Relaxed structures: GaSb/InAs0.9375Sb0.0625 on InAs(110)

Each layer is strained to the substrate's lattice, and an alloy is one quasirandom cell.

A superlattice of the two layers (As30Ga32In32Sb34), relaxed in r2SCAN:
128
Lattice="8.6069 0 0 0 12.172 0 0 0 34.6738" pbc="T T T"
Ga 0.002 0.117 1.026
Ga 4.301 0.117 1.026
Sb 6.455 4.674 1.111
Ga 0.008 6.189 1.052
Ga 4.296 6.189 1.052
Sb 2.152 10.763 1.107
Sb 6.455 10.765 1.14
Sb 2.152 4.673 1.157
Sb 4.308 1.626 3.216
Sb 8.602 1.626 3.216
Sb 4.308 7.73 3.216
Sb 8.602 7.73 3.216
Ga 2.152 3.141 3.293
Ga 6.455 3.16 3.269
Ga 2.152 9.251 3.269
Ga 6.455 9.264 3.299
Ga -0.001 0.117 5.39
Ga 4.304 0.117 5.39
Sb 2.152 4.677 5.435
Sb 6.455 4.677 5.427
Ga 0 6.205 5.382
Ga 4.303 6.205 5.382
Sb 2.152 10.763 5.431
Sb 6.455 10.766 5.455
Sb 0.001 1.635 7.56
Sb 4.302 1.635 7.56
Ga 2.152 3.162 7.598
Ga 6.455 3.161 7.593
Sb 0.001 7.715 7.559
Sb 4.303 7.715 7.559
Ga 2.152 9.243 7.594
Ga 6.455 9.239 7.605
Ga 0 0.117 9.725
Ga 4.303 0.117 9.725
Ga 0 6.201 9.724
Ga 4.303 6.201 9.724
Sb 2.152 4.675 9.762
Sb 6.455 4.674 9.762
Sb 2.152 10.76 9.761
Sb 6.455 10.761 9.761
Sb 0.001 1.634 11.89
Sb 4.302 1.634 11.89
Ga 2.152 3.161 11.931
Ga 6.455 3.16 11.937
Sb 0.001 7.715 11.889
Sb 4.303 7.715 11.889
Ga 2.152 9.244 11.936
Ga 6.455 9.24 11.923
Ga 0 0.114 14.045
Ga 4.303 0.114 14.045
Ga 0 6.2 14.049
Ga 4.303 6.2 14.049
Sb 2.152 4.671 14.105
Sb 6.455 4.671 14.114
Sb 2.152 10.758 14.111
Sb 6.455 10.762 14.083
Sb 4.307 1.616 16.211
Sb 8.603 1.616 16.211
Sb 4.307 7.718 16.205
Sb 8.603 7.718 16.205
Ga 2.152 3.132 16.27
Ga 6.455 3.146 16.294
Ga 2.152 9.237 16.293
Ga 6.455 9.249 16.254
As 2.152 4.452 18.333
As 6.455 10.539 18.335
As 6.455 4.451 18.376
In 0.007 5.971 18.41
In 4.297 5.971 18.41
As 2.152 10.538 18.38
In 0.002 12.069 18.442
In 4.302 12.069 18.442
In 6.455 8.918 20.415
In 2.152 2.972 20.517
In 2.152 9.012 20.545
As 0.019 1.436 20.582
As 4.284 1.436 20.582
In 6.455 2.933 20.552
As 0.023 7.451 20.578
As 4.281 7.451 20.578
As 2.152 4.446 22.718
As 6.455 4.443 22.726
As 2.152 10.527 22.722
Sb 6.455 10.521 22.685
In 4.305 5.969 22.764
In 8.606 5.969 22.764
In 0.086 12.14 22.763
In 4.217 12.14 22.763
As 0.013 1.428 24.946
As 4.29 1.428 24.946
In 6.455 2.935 24.896
In 2.152 2.956 24.903
As 0.018 7.464 24.939
As 4.285 7.464 24.939
In 2.152 9.02 24.897
In 6.455 8.946 24.966
As 2.152 4.445 27.065
As 6.455 4.446 27.065
In 0.012 5.954 27.097
In 4.291 5.954 27.097
As 2.152 10.531 27.064
As 6.455 10.533 27.06
In 0.004 12.06 27.097
In 4.299 12.06 27.097
In 6.455 8.942 29.146
In 6.455 2.934 29.227
In 2.152 2.953 29.218
In 2.152 9.019 29.224
As 0.013 1.426 29.251
As 4.291 1.426 29.251
As 0.018 7.463 29.255
As 4.285 7.463 29.255
As 6.455 4.449 31.388
As 2.152 4.45 31.394
In -0.001 5.972 31.444
In 4.304 5.972 31.444
As 2.152 10.532 31.389
Sb 6.455 10.524 31.417
In 0.086 12.142 31.449
In 4.217 12.142 31.449
As 0.019 1.452 33.635
As 4.285 1.452 33.635
In 2.152 2.995 33.589
In 6.455 2.954 33.556
As 0.024 7.469 33.637
As 4.279 7.469 33.637
In 2.152 9.038 33.561
In 6.455 8.94 33.686
